Relaxed point defects in FeCo4Al (C2/m)

Each is one defect in a periodic cell, named by the atoms that it adds and removes. Nearby atoms may have rearranged, and its site needn't be the most stable one. Unless it was free, the lattice is the bulk crystal's, which may come from another functional.

One interstitial H atom (Al3Co12Fe3H, net moment 28.4 μB), relaxed in r2SCAN with the lattice free:
19
Lattice="4.4941 -4.302 -0.0142 -8.9882 0 0.0284 -7.2278 0 -5.35" pbc="T T T"
Fe -2.732 -4.301 -5.351
Co -9.035 -4.301 -4.499
Co -4.533 -2.86 -4.511
Co -9.027 -1.439 -4.496
Co -6.301 -4.301 -3.645
Co -10.761 -2.87 -3.571
Co -6.266 -1.429 -3.585
Al -3.606 -4.301 -2.691
Al -8.11 -2.86 -2.675
Al -3.616 -1.44 -2.69
H -6.09 -4.301 -1.985
Co -0.96 -4.301 -1.78
Co -5.412 -2.803 -1.752
Co -0.918 -1.496 -1.766
Co -2.702 -2.876 -0.85
Co 1.726 -4.301 -0.83
Co -7.196 -1.423 -0.836
Fe -0.013 -2.86 -0.001
Fe -4.507 -1.439 0.013
